Relaxed crystal structures

Ce11O20 (P-1), relaxed in r2SCAN:
{"group": "P-1", "cell": {"a": 6.734, "b": 6.755, "c": 10.252, "alpha": 96.14, "beta": 90.11, "gamma": 99.72}, "sites": [["Ce", "1a", 0, 0, 0], ["Ce", "2i", 0.1172, 0.5534, 0.1727], ["Ce", "2i", 0.1782, 0.1008, 0.3643], ["Ce", "2i", 0.2725, 0.6404, 0.5257], ["Ce", "2i", 0.3587, 0.1456, 0.7241], ["Ce", "2i", 0.4719, 0.7361, 0.9182], ["O", "2i", 0.0457, 0.4309, 0.3705], ["O", "2i", 0.0359, 0.1611, 0.7996], ["O", "2i", 0.1389, 0.6555, 0.9599], ["O", "2i", 0.1538, 0.9435, 0.5651], ["O", "2i", 0.1999, 0.2231, 0.153], ["O", "2i", 0.3098, 0.7983, 0.3356], ["O", "2i", 0.3428, 0.0351, 0.93], ["O", "2i", 0.3638, 0.3297, 0.5414], ["O", "2i", 0.4597, 0.8186, 0.7025], ["O", "2i", 0.4674, 0.5895, 0.1269]]}

Y2Ti3O9 (Pmc21), relaxed in r2SCAN:
{"group": "Pmc2_1", "cell": {"a": 7.614, "b": 5.277, "c": 16.284}, "sites": [["Y", "2a", 0, 0.24, 0.0167], ["Y", "2a", 0, 0.2395, 0.3485], ["Y", "2a", 0, 0.2359, 0.6828], ["Y", "2b", 0.5, 0.2622, 0.3159], ["Ti", "4c", 0.2667, 0.7443, 0.0037], ["Ti", "4c", 0.2562, 0.7504, 0.3366], ["Ti", "4c", 0.2674, 0.7371, 0.6611], ["O", "2a", 0, 0.3405, 0.1571], ["O", "2a", 0, 0.3462, 0.4847], ["O", "2a", 0, 0.3424, 0.8199], ["O", "2b", 0.5, 0.1613, 0.1778], ["O", "2b", 0.5, 0.1766, 0.4905], ["O", "2b", 0.5, 0.1627, 0.8373], ["O", "4c", 0.2735, 0.4429, 0.061], ["O", "4c", 0.2799, 0.4306, 0.3904], ["O", "4c", 0.2892, 0.4727, 0.7342], ["O", "4c", 0.1984, 0.0324, 0.2603], ["O", "4c", 0.1882, 0.0442, 0.5911], ["O", "4c", 0.1873, 0.0458, 0.9247]]}
